Relaxed point defects in GaZn2ISe3 (P1)

Each is one defect in a periodic cell, named by the atoms that it adds and removes. Nearby atoms may have rearranged, and its site needn't be the most stable one. Unless it was free, the lattice is the bulk crystal's, which may come from another functional.

One I vacancy (Ga7I6Se21Zn14, charge +1), relaxed in r2SCAN+rVV10:
48
Lattice="-8.4283 -2.9792 -5.6744 -8.4625 -2.8865 5.6813 -5.4503 11.1922 0.1078" pbc="T T T"
Se -9.758 1.234 -4.159
I -12.445 3.865 -4.054
Se -15.368 6.863 -4.044
Zn -14.121 -0.077 -2.537
Zn -14.025 5.52 -2.495
Zn -8.492 5.69 -2.516
Zn -8.648 0.181 -2.324
Se -15.425 -1.795 -1.391
Se -9.843 -1.67 -1.422
Se -12.412 1.215 -1.404
Se -6.769 1.309 -1.439
Se -15.378 3.864 -1.366
Se -9.761 3.965 -1.384
Se -17.934 6.726 -1.354
Se -12.352 6.861 -1.393
Se -6.751 6.924 -1.37
Se -9.716 9.587 -1.378
Zn -13.567 -2.761 -0.208
Ga -5.704 10.683 -0.154
Ga -16.834 -0.443 0.008
Ga -11.252 -0.333 0.004
Ga -5.676 -0.323 -0.05
Zn -13.72 2.706 0.004
Zn -8.093 2.81 -0.021
Zn -2.542 2.802 -0.039
Ga -11.215 5.259 0.004
Ga -5.588 5.326 0.002
Zn -13.641 8.327 0.045
Zn -8.118 8.373 0.032
Zn -19.292 2.571 0.085
Ga -16.799 5.146 0.06
Se -7.102 -1.395 1.521
I -4.128 1.235 1.544
Se -12.668 -1.463 1.569
I -15.338 1.121 1.608
I -9.697 1.196 1.586
Se -18.283 4.136 1.621
Se -12.604 4.152 1.59
Se -6.984 4.225 1.587
I -15.245 6.722 1.623
I -9.654 6.782 1.628
Zn -11.368 -2.833 3.083
Zn -11.307 2.847 3.161
Zn -11.238 8.485 3.156
Se -9.629 -1.565 4.243
Se -12.617 1.14 4.276
Se -9.578 4.107 4.299
Se -12.476 6.746 4.318

One I vacancy (Ga7I6Se21Zn14, charge -1), loosely relaxed in r2SCAN+rVV10:
48
Lattice="-8.4283 -2.9792 -5.6744 -8.4625 -2.8865 5.6813 -5.4503 11.1922 0.1078" pbc="T T T"
Ga -7.92 -2.557 -5.247
Se -9.82 1.247 -4.146
I -12.477 3.874 -4.077
Se -15.212 7.027 -4.072
Zn -14.154 -0.142 -2.575
Zn -8.565 -0.044 -2.56
Zn -14.126 5.61 -2.524
Zn -8.478 5.69 -2.508
Se -6.814 1.189 -1.481
Se -15.483 -1.805 -1.393
Se -9.843 -1.741 -1.446
Se -12.455 1.149 -1.415
Se -15.385 3.876 -1.37
Se -9.777 3.959 -1.414
Se -12.348 6.831 -1.392
Se -6.747 6.933 -1.375
Se -9.666 9.566 -1.371
Se -18.003 6.729 -1.344
Zn -2.491 2.833 -0.15
Ga -5.658 -0.379 -0.055
Zn -19.377 2.688 -0.059
Zn -8.142 2.713 -0.088
Zn -13.92 -3.095 -0.02
Ga -16.894 -0.469 -0.008
Ga -11.331 -0.47 -0.037
Zn -13.727 2.7 -0.024
Ga -16.817 5.175 0.047
Ga -11.18 5.279 0.014
Ga -5.604 5.341 0.004
Zn -7.881 8.599 0.034
Zn -13.64 8.286 0.055
Se -12.738 -1.624 1.519
Se -7.081 -1.443 1.52
I -9.75 1.127 1.52
I -4.138 1.231 1.517
Se -7.021 4.146 1.523
I -15.344 1.09 1.584
Se -18.256 4.093 1.602
Se -12.588 4.131 1.566
I -15.239 6.695 1.644
I -9.605 6.812 1.58
Zn -11.306 2.815 3.141
Zn -11.339 -2.774 3.175
Zn -11.258 8.36 3.195
Se -9.637 -1.541 4.267
Se -12.66 1.149 4.26
Se -9.612 4.101 4.289
Se -12.625 6.913 4.466

One Se vacancy (Ga7I7Se20Zn14, charge +2), relaxed in r2SCAN+rVV10:
48
Lattice="-8.4283 -2.9792 -5.6744 -8.4625 -2.8865 5.6813 -5.4503 11.1922 0.1078" pbc="T T T"
I -6.951 -1.657 -4.163
Se -9.851 1.325 -4.115
I -12.528 3.83 -4.069
Se -15.356 6.892 -4.09
Zn -8.523 0.016 -2.518
Zn -8.481 5.621 -2.545
Zn -14.086 -0.066 -2.429
Zn -14.117 5.621 -2.442
Se -15.421 -1.797 -1.413
Se -9.852 -1.68 -1.431
Se -12.377 1.239 -1.402
Se -6.794 1.305 -1.449
Se -15.376 3.883 -1.361
Se -9.819 3.965 -1.411
Se -17.936 6.773 -1.365
Se -12.363 6.898 -1.424
Se -6.766 6.963 -1.415
Se -9.743 9.593 -1.402
Se -17.946 1.154 -1.281
Ga -5.707 -0.332 -0.073
Zn -8.182 2.736 -0.105
Zn -13.77 -2.964 -0.021
Ga -16.809 -0.521 0.023
Ga -11.318 -0.421 -0.038
Zn -19.332 2.663 0.013
Zn -13.729 2.697 -0.013
Ga -16.833 5.173 0.032
Ga -11.239 5.326 -0.047
Zn -13.66 8.334 0.049
Zn -8.125 8.509 0.003
Ga -5.444 10.87 0.018
Zn -2.036 2.383 0.346
Ga -6.149 5.747 0.44
Se -7.093 -1.408 1.522
I -4.159 1.3 1.498
Se -12.702 -1.476 1.568
I -15.287 1.104 1.639
I -9.69 1.096 1.607
Se -18.242 4.079 1.619
Se -7.119 4.062 1.649
Se -12.608 4.186 1.568
I -15.25 6.703 1.616
I -9.659 6.827 1.579
Zn -10.815 3.184 2.688
Zn -11.392 -2.834 3.069
Zn -11.231 8.489 3.201
Se -9.602 -1.613 4.178
Se -12.514 6.723 4.255

One Se vacancy (Ga7I7Se20Zn14, charge -2), loosely relaxed in r2SCAN+rVV10:
48
Lattice="-8.4283 -2.9792 -5.6744 -8.4625 -2.8865 5.6813 -5.4503 11.1922 0.1078" pbc="T T T"
I -6.97 -1.656 -4.359
Se -9.783 1.282 -4.187
I -12.451 3.931 -4.135
Se -15.396 6.838 -4.054
Zn -8.394 -0.051 -2.676
Zn -14.097 0.018 -2.489
Zn -14.065 5.566 -2.495
Zn -8.397 5.63 -2.542
Se -12.343 1.369 -1.557
Se -9.693 -1.652 -1.51
Se -6.764 1.256 -1.413
Se -15.38 3.881 -1.367
Se -9.737 3.978 -1.382
Se -12.349 6.821 -1.365
Se -6.74 6.93 -1.357
Se -12.481 -4.284 -1.283
Se -9.835 9.43 -1.229
Se -15.085 -1.72 -1.124
Ga -11.578 -0.607 -0.206
Zn -8.199 -2.846 -0.054
Zn -13.668 2.706 -0.074
Zn -2.485 2.786 -0.087
Ga -16.802 -0.508 -0.045
Ga -5.704 -0.354 0.034
Zn -19.325 2.659 -0.039
Zn -8.159 2.686 -0.006
Ga -16.764 5.245 0.038
Ga -11.19 5.261 0.029
Ga -5.594 5.31 -0.003
Ga -5.655 10.989 -0.009
Zn -8.096 8.373 0.071
Zn -13.086 -2.407 0.629
Se -7.008 4.181 1.545
Se -7.127 -1.412 1.617
I -15.233 1.068 1.604
I -9.752 1.119 1.553
I -4.124 1.258 1.571
Se -18.167 4.046 1.58
Se -12.586 4.117 1.586
I -15.249 6.739 1.654
I -9.69 6.786 1.698
Zn -12.092 -2.846 2.813
Zn -11.226 2.787 3.103
Zn -11.229 8.638 3.394
Se -10.044 -1.749 4.104
Se -12.601 1.157 4.279
Se -9.554 4.091 4.29
Se -12.562 6.833 4.301

One Zn vacancy (Ga7I7Se21Zn13, charge -2), relaxed in r2SCAN+rVV10:
48
Lattice="-8.4283 -2.9792 -5.6744 -8.4625 -2.8865 5.6813 -5.4503 11.1922 0.1078" pbc="T T T"
I -6.899 -1.594 -4.193
Se -9.831 1.335 -4.133
I -12.468 3.908 -4.077
Se -15.359 6.867 -4.047
Zn -8.491 -0.057 -2.644
Zn -8.417 5.63 -2.563
Zn -14.079 5.553 -2.477
Zn -14.192 -0.08 -2.435
Se -9.83 -1.664 -1.417
Se -12.39 1.187 -1.4
Se -6.837 1.262 -1.418
Se -9.746 3.958 -1.396
Se -12.344 6.835 -1.38
Se -6.739 6.934 -1.385
Se -15.39 -1.779 -1.327
Se -15.338 3.836 -1.347
Se -17.954 6.794 -1.321
Se -9.658 9.622 -1.349
Ga -16.886 -0.529 -0.107
Ga -16.844 5.203 -0.055
Ga -11.347 -0.473 0.027
Ga -5.67 -0.321 -0.042
Zn -13.702 2.648 0.01
Zn -19.342 2.662 0.013
Zn -8.121 2.758 0.007
Zn -2.511 2.839 -0.023
Ga -11.188 5.25 0.004
Ga -5.589 5.337 -0.008
Zn -13.658 8.326 0.047
Zn -8.052 8.419 0.031
Ga -5.465 11.018 0.14
Se -12.725 -1.541 1.527
Se -7.061 -1.444 1.528
I -15.339 1.083 1.59
I -9.689 1.176 1.578
I -4.147 1.259 1.556
Se -18.186 4.075 1.591
Se -12.583 4.122 1.577
Se -6.967 4.212 1.564
I -15.248 6.725 1.618
I -9.661 6.786 1.596
Zn -11.395 -2.698 3.078
Zn -11.277 2.804 3.135
Zn -11.199 8.519 3.301
Se -9.652 -1.531 4.276
Se -12.625 1.144 4.282
Se -9.631 4.134 4.297
Se -12.573 6.802 4.337

One Ga vacancy (Ga6I7Se21Zn14, charge -3), relaxed in r2SCAN+rVV10:
48
Lattice="-8.4283 -2.9792 -5.6744 -8.4625 -2.8865 5.6813 -5.4503 11.1922 0.1078" pbc="T T T"
I -6.986 -1.678 -4.202
Se -9.826 1.323 -4.111
I -12.473 3.903 -4.084
Se -15.269 6.952 -4.069
Zn -8.398 -0.064 -2.695
Zn -14.106 -0.115 -2.556
Zn -14.241 5.588 -2.528
Zn -8.445 5.668 -2.492
Se -15.415 -1.781 -1.4
Se -9.799 -1.65 -1.435
Se -12.411 1.201 -1.414
Se -6.825 1.274 -1.389
Se -9.773 3.975 -1.362
Se -12.416 6.786 -1.363
Se -6.748 6.95 -1.382
Se -9.671 9.615 -1.362
Se -15.396 3.83 -1.306
Se -17.948 6.77 -1.334
Zn -19.363 2.722 -0.132
Zn -2.408 2.837 -0.138
Ga -16.887 -0.517 -0.026
Ga -11.266 -0.408 -0.038
Ga -5.649 -0.337 -0.033
Zn -13.715 2.677 0.012
Zn -8.134 2.77 0
Ga -5.594 5.39 0.01
Zn -13.856 -3.058 0.057
Ga -16.806 5.201 0.064
Ga -11.198 5.302 0.057
Zn -13.637 8.327 0.061
Zn -7.916 8.596 0.065
Se -12.689 -1.496 1.504
Se -7.042 -1.44 1.539
I -9.615 6.831 1.549
I -15.337 1.065 1.601
I -9.726 1.174 1.572
I -4.107 1.244 1.573
Se -18.21 4.035 1.598
Se -12.595 4.115 1.591
Se -6.978 4.214 1.575
I -15.264 6.747 1.651
Zn -11.39 -2.632 3.228
Zn -11.31 2.847 3.196
Zn -11.268 8.385 3.32
Se -9.648 -1.555 4.291
Se -12.636 1.174 4.318
Se -9.562 4.083 4.293
Se -12.581 6.775 4.321

One interstitial I atom (Ga7I8Se21Zn14, charge +1), loosely relaxed in r2SCAN+rVV10:
50
Lattice="-8.4283 -2.9792 -5.6744 -8.4625 -2.8865 5.6813 -5.4503 11.1922 0.1078" pbc="T T T"
Se -9.831 1.418 -4.165
I -12.443 3.939 -4.117
Se -15.346 6.916 -4.109
Zn -14.301 5.252 -2.713
Zn -14.075 0.101 -2.621
Zn -8.569 0.131 -2.55
Zn -8.4 5.711 -2.549
I -12.241 7.905 -2.265
Se -15.372 -1.609 -1.542
Se -9.909 -1.569 -1.455
Se -4.113 -1.392 -1.475
Se -6.775 1.303 -1.468
Se -12.384 1.382 -1.474
Se -9.698 3.966 -1.453
Se -17.829 6.782 -1.491
Se -15.536 3.686 -1.382
Se -6.679 6.983 -1.45
Se -12.974 6.146 -0.684
Zn -13.553 -2.718 -0.338
Ga -16.834 -0.419 -0.057
Ga -5.635 -0.254 -0.057
Ga -11.272 -0.188 -0.072
Zn -19.304 2.65 -0.052
Zn -8.038 2.807 -0.058
Ga -5.593 5.364 -0.058
Zn -7.992 8.487 -0.08
Zn -13.769 2.695 0.013
Zn -2.503 2.872 -0.008
Ga -16.788 5.198 -0.035
Zn -8.436 -2.653 0.115
Ga -11.022 4.993 0.185
I -15.427 -4.09 1.111
Se -12.684 -1.345 1.436
Se -7.039 -1.345 1.529
I -9.655 1.229 1.537
Se -18.156 4.074 1.516
Se -7.017 4.319 1.518
I -9.664 6.875 1.479
I -15.33 1.103 1.597
I -4.106 1.305 1.56
Se -12.578 4.015 1.689
I -15.393 6.779 1.709
Zn -11.383 -2.57 3.044
Zn -11.296 2.701 3.245
Zn -11.194 8.5 3.169
Se -9.63 -1.421 4.197
Se -9.618 4.099 4.236
Se -12.666 1.064 4.3
Se -12.521 6.811 4.252
Ga -13.979 8.097 5.625

One interstitial I atom (Ga7I8Se21Zn14, charge -1), loosely relaxed in r2SCAN+rVV10:
50
Lattice="-8.4283 -2.9792 -5.6744 -8.4625 -2.8865 5.6813 -5.4503 11.1922 0.1078" pbc="T T T"
Se -10.122 1.6 -4.09
I -12.507 4.094 -4.122
I -12.538 8.122 -3.833
Zn -13.928 0.219 -2.673
Zn -14.198 5.625 -2.609
Zn -8.367 5.492 -2.526
Zn -8.731 0.423 -2.407
Se -15.26 -1.492 -1.758
Se -4.431 -1.506 -1.591
Se -9.732 -1.569 -1.488
Se -6.78 6.954 -1.48
Se -12.279 1.394 -1.396
Se -15.359 3.86 -1.378
Se -17.938 6.702 -1.351
Se -9.762 3.958 -1.279
Se -6.869 1.483 -1.236
Se -12.486 6.642 -1.109
Zn -13.532 -2.625 -0.373
Zn -8.334 8.28 -0.175
Ga -11.101 -0.227 -0.065
Zn -19.303 2.668 -0.1
Ga -5.546 5.474 -0.055
Zn -8.176 -2.789 -0.03
Ga -16.787 -0.62 0.009
Ga -5.708 -0.218 -0.021
Zn -13.748 2.693 0.029
Zn -2.486 2.908 0.031
Ga -16.72 5.165 0.046
Ga -5.707 10.708 -0.034
Zn -8.089 2.972 0.188
Ga -11.255 5.124 0.194
I -15.616 -2.889 1.193
Se -12.505 -1.339 1.429
Se -7.284 9.649 1.451
Se -7.071 -1.364 1.561
I -15.267 1.034 1.574
I -9.641 1.242 1.637
I -4.06 1.297 1.555
Se -18.019 3.926 1.557
Se -6.919 4.511 1.604
I -15.288 6.802 1.632
I -9.725 6.765 1.629
Se -12.659 4.012 1.719
Zn -11.417 -2.723 3.095
Zn -11.263 2.798 3.251
Zn -11.302 8.457 3.251
Se -12.61 6.655 4.149
Se -9.679 -1.534 4.294
Se -12.637 1.142 4.315
Se -9.534 4.069 4.302

One interstitial Se atom (Ga7I7Se22Zn14, charge -2), loosely relaxed in r2SCAN+rVV10:
50
Lattice="-8.4283 -2.9792 -5.6744 -8.4625 -2.8865 5.6813 -5.4503 11.1922 0.1078" pbc="T T T"
I -12.524 4.115 -4.112
Se -15.606 6.731 -4.141
Se -10.294 1.576 -4.004
I -12.411 8.45 -3.829
Zn -13.894 0.224 -2.671
Zn -8.654 0.317 -2.649
Zn -8.327 5.504 -2.529
Zn -14.182 5.598 -2.543
Se -15.237 -1.484 -1.865
Se -9.741 -1.559 -1.497
Se -6.764 6.98 -1.453
Se -9.808 9.649 -1.424
Se -12.316 1.408 -1.327
Se -6.851 1.386 -1.323
Se -15.38 3.871 -1.336
Se -9.713 3.961 -1.279
Se -18.025 6.772 -1.279
Se -12.42 6.666 -1.201
Zn -13.84 -2.666 -0.199
Zn -8.174 -2.802 -0.099
Ga -11.162 -0.286 -0.062
Zn -19.274 2.622 -0.089
Ga -5.522 5.463 -0.074
Zn -8.243 8.319 -0.08
Ga -16.832 -0.762 0.045
Ga -5.696 -0.233 -0.018
Zn -2.464 2.919 0.04
Ga -16.797 5.194 0.038
Ga -5.621 10.802 0.046
Zn -13.786 2.684 0.101
Zn -8.024 2.885 0.132
Ga -11.222 5.145 0.153
Se -15.936 -2.769 0.941
Se -12.548 -1.406 1.468
Se -7.079 -1.407 1.528
I -4.048 1.265 1.513
I -15.284 1.029 1.6
I -9.642 1.211 1.609
Se -18.039 3.91 1.574
Se -6.899 4.471 1.553
I -15.26 6.783 1.6
Se -12.622 4.064 1.707
I -9.7 6.783 1.656
Zn -11.389 -2.755 3.103
Zn -11.226 2.809 3.216
Zn -11.304 8.479 3.269
Se -12.591 6.684 4.221
Se -9.674 -1.54 4.289
Se -12.613 1.159 4.281
Se -9.501 4.016 4.347

One interstitial Zn atom (Ga7I7Se21Zn15, charge +2), relaxed in r2SCAN+rVV10:
50
Lattice="-8.4283 -2.9792 -5.6744 -8.4625 -2.8865 5.6813 -5.4503 11.1922 0.1078" pbc="T T T"
I -7.025 -1.554 -4.228
Se -9.839 1.325 -4.139
Se -15.38 6.883 -4.054
I -12.442 3.881 -4.039
Zn -14.078 5.487 -2.6
Zn -10.915 8.115 -2.592
Zn -14.132 -0.051 -2.542
Zn -8.618 0.105 -2.46
Zn -8.318 5.53 -2.441
Se -15.469 -1.743 -1.444
Se -9.887 -1.663 -1.435
Se -12.416 1.237 -1.431
Se -6.813 1.31 -1.435
Se -15.377 3.876 -1.357
Se -9.768 3.93 -1.397
Se -17.951 6.793 -1.362
Se -6.683 6.92 -1.385
Se -12.453 6.795 -1.254
Se -9.614 9.652 -1.233
Zn -13.75 -2.821 -0.13
Zn -8.287 -2.749 -0.003
Ga -16.88 -0.45 -0.011
Ga -11.291 -0.325 -0.017
Ga -5.751 -0.232 0.026
Zn -19.414 2.519 -0.03
Zn -13.698 2.713 -0.003
Zn -8.121 2.774 0.016
Zn -2.52 2.843 -0.043
Ga -16.754 5.261 -0.007
Ga -5.57 5.294 0.006
Ga -5.592 10.879 -0.032
Ga -11.118 5.196 0.079
Zn -7.982 8.285 0.104
Se -12.703 -1.456 1.541
I -4.122 1.243 1.546
Se -18.079 3.908 1.542
Se -7.105 -1.392 1.573
I -15.294 1.082 1.573
I -9.715 1.169 1.579
Se -12.6 4.159 1.598
Se -7.001 4.24 1.575
I -9.644 6.798 1.638
I -15.244 6.718 1.656
Zn -11.353 -2.759 3.011
Zn -11.301 2.819 3.149
Zn -11.231 8.475 3.209
Se -9.674 -1.533 4.22
Se -12.62 1.129 4.267
Se -9.585 4.116 4.265
Se -12.546 6.765 4.298

One interstitial Ga atom (Ga8I7Se21Zn14, charge +3), loosely relaxed in r2SCAN+rVV10:
50
Lattice="-8.4283 -2.9792 -5.6744 -8.4625 -2.8865 5.6813 -5.4503 11.1922 0.1078" pbc="T T T"
I -6.973 -1.54 -4.236
Se -9.812 1.338 -4.173
I -12.407 3.893 -4.051
Se -15.372 6.909 -4.088
Zn -14.067 5.488 -2.669
Ga -10.891 8.153 -2.623
Zn -14.133 -0.017 -2.548
Zn -8.62 0.15 -2.46
Zn -8.247 5.532 -2.423
Se -15.451 -1.733 -1.467
Se -9.884 -1.631 -1.47
Se -12.394 1.264 -1.467
Se -6.787 1.342 -1.481
Se -15.345 3.912 -1.363
Se -9.734 3.946 -1.432
Se -17.935 6.827 -1.408
Se -6.622 6.949 -1.414
Se -12.404 6.831 -1.295
Se -9.595 9.667 -1.276
Zn -13.685 -2.752 -0.185
Zn -2.507 2.869 -0.076
Ga -16.716 5.334 -0.052
Zn -8.285 -2.679 -0.036
Ga -16.853 -0.43 -0.035
Ga -11.272 -0.277 -0.036
Ga -5.761 -0.172 0.017
Zn -19.422 2.523 -0.046
Zn -13.656 2.734 -0.024
Zn -8.087 2.794 -0.002
Ga -5.533 5.297 -0.021
Ga -11.038 5.196 0.083
Zn -7.929 8.266 0.088
Se -12.689 -1.409 1.522
I -15.273 1.118 1.542
I -4.105 1.273 1.513
Se -18.044 3.946 1.549
Se -6.979 4.271 1.55
Se -7.086 -1.367 1.551
I -9.694 1.207 1.557
Se -12.566 4.197 1.569
I -15.186 6.73 1.622
I -9.604 6.827 1.625
Zn -11.299 -2.734 2.913
Zn -11.262 2.871 3.143
Zn -11.216 8.492 3.186
Se -9.66 -1.521 4.192
Se -12.585 1.16 4.224
Se -9.547 4.167 4.264
Se -12.521 6.777 4.269
Ga -14.055 7.983 5.595

One interstitial Ga atom (Ga8I7Se21Zn14, charge +1), relaxed in r2SCAN+rVV10:
50
Lattice="-8.4283 -2.9792 -5.6744 -8.4625 -2.8865 5.6813 -5.4503 11.1922 0.1078" pbc="T T T"
I -6.867 -1.652 -4.124
Se -9.83 1.328 -4.125
I -12.405 3.909 -4.119
Se -15.329 6.966 -4.048
Zn -14.071 5.473 -2.672
Zn -8.52 0.019 -2.572
Zn -14.174 -0.02 -2.525
Zn -8.461 5.64 -2.379
Ga -10.165 7.444 -1.779
Se -12.515 -4.357 -1.544
Se -9.886 -1.646 -1.463
Se -15.46 -1.741 -1.427
Se -12.453 1.281 -1.448
Se -6.846 1.344 -1.446
Se -15.377 3.867 -1.446
Se -9.833 3.903 -1.365
Se -6.663 6.931 -1.371
Se -4.114 -1.324 -1.296
Se -12.577 6.748 -1.201
Zn -19.399 2.569 -0.205
Zn -13.798 -2.898 -0.079
Ga -11.319 -0.313 -0.081
Ga -16.805 5.232 -0.13
Zn -8.348 -2.763 0.016
Ga -16.902 -0.454 -0.028
Ga -5.756 -0.151 0.032
Zn -13.796 2.683 0.004
Zn -8.148 2.788 0.011
Zn -2.513 2.858 -0.027
Ga -5.57 5.299 0.007
Ga -11.247 5.136 0.112
Zn -7.914 8.418 0.082
Se -18.128 3.917 1.336
Se -12.702 -1.434 1.505
Se -7.116 -1.372 1.532
I -9.743 1.149 1.544
I -15.378 1.09 1.583
I -4.148 1.319 1.584
Se -12.691 4.089 1.648
Se -7.026 4.26 1.566
I -15.324 6.702 1.635
I -9.677 6.823 1.597
Zn -11.283 -2.646 2.991
Zn -11.345 2.734 3.137
Zn -11.241 8.493 3.169
Se -9.61 -1.46 4.249
Se -9.613 4.048 4.176
Se -12.61 6.81 4.221
Se -12.657 1.074 4.282
Ga -13.938 8.112 5.712

I in place of one Se atom (Ga7I8Se20Zn14, charge +1), relaxed in r2SCAN+rVV10:
49
Lattice="-8.4283 -2.9792 -5.6744 -8.4625 -2.8865 5.6813 -5.4503 11.1922 0.1078" pbc="T T T"
I -6.946 -1.663 -4.144
Se -9.824 1.325 -4.1
Se -15.35 6.89 -4.063
I -12.482 3.885 -4.047
Zn -14.12 -0.069 -2.481
Zn -8.511 0.001 -2.549
Zn -14.068 5.596 -2.473
Zn -8.471 5.629 -2.52
Se -15.441 -1.789 -1.413
Se -9.838 -1.684 -1.434
Se -12.397 1.223 -1.416
Se -6.807 1.287 -1.425
Se -15.379 3.89 -1.38
Se -9.793 3.955 -1.392
Se -17.94 6.761 -1.361
Se -12.343 6.877 -1.391
Se -6.776 6.972 -1.4
Se -9.715 9.589 -1.36
Zn -8.135 2.774 -0.054
Zn -13.797 -2.971 -0.041
Ga -16.857 -0.495 -0.006
Ga -11.295 -0.406 -0.047
Ga -5.685 -0.322 -0.047
Zn -19.328 2.64 0.017
Zn -13.737 2.7 -0.034
Ga -16.816 5.173 0.035
Ga -11.205 5.297 -0.008
Zn -8.087 8.46 0.035
Ga -5.48 10.913 0.04
Zn -13.653 8.329 0.05
Zn -2.303 2.613 0.157
Ga -5.817 5.523 0.186
Se -12.688 -1.501 1.537
Se -7.088 -1.415 1.529
I -9.691 1.142 1.549
I -15.339 1.105 1.575
I -4.135 1.233 1.582
Se -18.22 4.07 1.613
Se -12.62 4.168 1.55
Se -7.067 4.167 1.63
I -15.25 6.715 1.631
I -9.645 6.812 1.61
Zn -11.098 2.978 2.927
Zn -11.387 -2.83 3.086
Zn -11.231 8.469 3.2
Se -9.633 -1.58 4.208
I -12.615 1.157 4.307
Se -9.552 4.132 4.328
Se -12.535 6.747 4.293

Se in place of one I atom (Ga7I6Se22Zn14, charge -1), relaxed in r2SCAN+rVV10:
49
Lattice="-8.4283 -2.9792 -5.6744 -8.4625 -2.8865 5.6813 -5.4503 11.1922 0.1078" pbc="T T T"
Ga -13.775 8.203 -5.446
Se -6.924 -1.677 -4.112
Se -9.808 1.305 -4.097
I -12.469 3.892 -4.072
Se -15.3 6.922 -4.058
Zn -8.362 -0.202 -2.806
Zn -14.155 -0.097 -2.523
Zn -14.054 5.595 -2.488
Zn -8.443 5.638 -2.522
Se -9.821 -1.683 -1.458
Se -6.836 1.224 -1.467
Se -15.458 -1.776 -1.381
Se -12.438 1.196 -1.411
Se -15.371 3.903 -1.358
Se -9.763 3.958 -1.378
Se -12.318 6.86 -1.381
Se -6.739 6.923 -1.376
Se -9.67 9.595 -1.356
Se -18.003 6.807 -1.303
Ga -11.293 -0.44 -0.058
Ga -5.675 -0.316 -0.066
Zn -8.111 2.717 -0.054
Ga -16.917 -0.482 -0.028
Zn -19.349 2.665 0.001
Zn -13.727 2.704 0
Zn -2.501 2.871 -0.035
Ga -16.827 5.211 0.03
Ga -11.188 5.277 0.015
Ga -5.598 5.329 0.006
Zn -13.652 8.335 0.026
Zn -7.983 8.49 0.019
Zn -14.016 -3.123 0.153
Se -12.692 -1.531 1.524
Se -7.081 -1.414 1.512
I -9.736 1.154 1.548
I -4.135 1.251 1.544
Se -7.007 4.181 1.548
I -15.337 1.091 1.574
Se -18.208 4.075 1.609
Se -12.589 4.15 1.584
I -15.243 6.733 1.638
I -9.625 6.829 1.605
Zn -11.371 -2.759 3.137
Zn -11.302 2.817 3.14
Zn -11.231 8.476 3.207
Se -9.656 -1.507 4.274
Se -12.632 1.146 4.281
Se -9.617 4.125 4.287
Se -12.579 6.856 4.374

Se in place of one Zn atom (Ga7I7Se22Zn13, charge +2), relaxed in r2SCAN+rVV10:
49
Lattice="-8.4283 -2.9792 -5.6744 -8.4625 -2.8865 5.6813 -5.4503 11.1922 0.1078" pbc="T T T"
I -6.977 -1.655 -4.137
Se -9.835 1.344 -4.085
I -12.459 3.896 -4.082
Se -15.38 6.899 -4.065
Zn -14.177 -0.087 -2.535
Zn -8.573 -0.003 -2.524
Zn -14.011 5.576 -2.53
Zn -8.452 5.632 -2.518
Se -15.349 3.859 -1.459
Se -15.465 -1.789 -1.364
Se -9.876 -1.711 -1.393
Se -12.447 1.165 -1.398
Se -6.859 1.314 -1.433
Se -9.779 3.943 -1.419
Se -12.288 6.881 -1.404
Se -6.734 6.922 -1.404
Se -17.899 6.795 -1.312
Se -9.78 9.611 -1.283
Zn -13.82 -2.984 -0.031
Ga -16.903 -0.441 0.006
Ga -11.233 -0.338 -0.01
Ga -5.794 -0.188 0.049
Zn -19.32 2.611 0.026
Zn -13.746 2.704 -0.042
Zn -8.149 2.825 -0.013
Ga -16.779 5.108 -0.018
Ga -11.169 5.267 -0.018
Ga -5.622 5.35 0.028
Zn -13.614 8.337 0.017
Zn -2.641 2.964 0.055
Zn -7.99 8.343 0.065
Ga -5.464 10.897 0.084
Se -12.551 4.101 1.539
I -14.971 6.458 1.495
Se -12.772 -1.412 1.633
Se -7.107 -1.432 1.564
I -15.309 1.085 1.568
I -9.727 1.175 1.592
I -4.129 1.237 1.573
Se -18.189 4.072 1.59
Se -7.024 4.226 1.591
I -9.642 6.831 1.599
Se -11.307 -2.904 3.054
Zn -11.306 2.841 3.207
Zn -11.183 8.503 3.23
Se -9.724 -1.456 4.305
Se -12.676 1.162 4.277
Se -9.576 4.132 4.273
Se -12.527 6.794 4.304

Se in place of one Ga atom (Ga6I7Se22Zn14, charge +1), relaxed in r2SCAN+rVV10:
49
Lattice="-8.4283 -2.9792 -5.6744 -8.4625 -2.8865 5.6813 -5.4503 11.1922 0.1078" pbc="T T T"
Se -9.815 1.325 -4.132
I -12.456 3.893 -4.084
Se -15.419 6.768 -4.095
I -6.683 -1.369 -3.905
Zn -14.105 -0.057 -2.509
Zn -8.472 0.091 -2.531
Zn -14.018 5.512 -2.466
Zn -8.489 5.607 -2.533
Se -9.813 -1.631 -1.455
Se -15.429 -1.759 -1.414
Se -12.4 1.247 -1.404
Se -15.392 3.865 -1.373
Se -9.787 3.929 -1.367
Se -17.968 6.763 -1.363
Se -12.344 6.843 -1.382
Se -6.752 6.88 -1.407
Se -6.799 1.372 -1.343
Se -9.703 9.579 -1.273
Zn -13.757 -2.868 -0.028
Ga -16.875 -0.458 -0.023
Ga -11.232 -0.337 -0.038
Ga -5.69 -0.269 -0.006
Zn -19.339 2.584 0.018
Zn -13.745 2.688 0.016
Zn -2.519 2.848 0.001
Ga -16.841 5.158 0.018
Ga -11.226 5.23 0.009
Ga -5.592 5.301 -0.002
Zn -13.662 8.338 0.015
Zn -8.123 8.275 -0.011
Zn -8.126 2.827 0.053
Se -5.439 10.922 0.112
Se -7.122 -1.414 1.523
Se -12.621 -1.418 1.556
I -15.347 1.089 1.592
I -9.694 1.165 1.618
I -4.093 1.248 1.575
Se -18.255 4.058 1.589
Se -12.623 4.141 1.598
Se -6.975 4.253 1.619
I -15.269 6.695 1.597
I -9.689 6.766 1.663
Zn -11.44 -2.916 3.02
Zn -11.304 2.814 3.135
Zn -11.245 8.488 3.159
Se -9.691 -1.638 4.208
Se -12.623 6.669 4.186
Se -12.606 1.121 4.275
Se -9.605 4.116 4.265
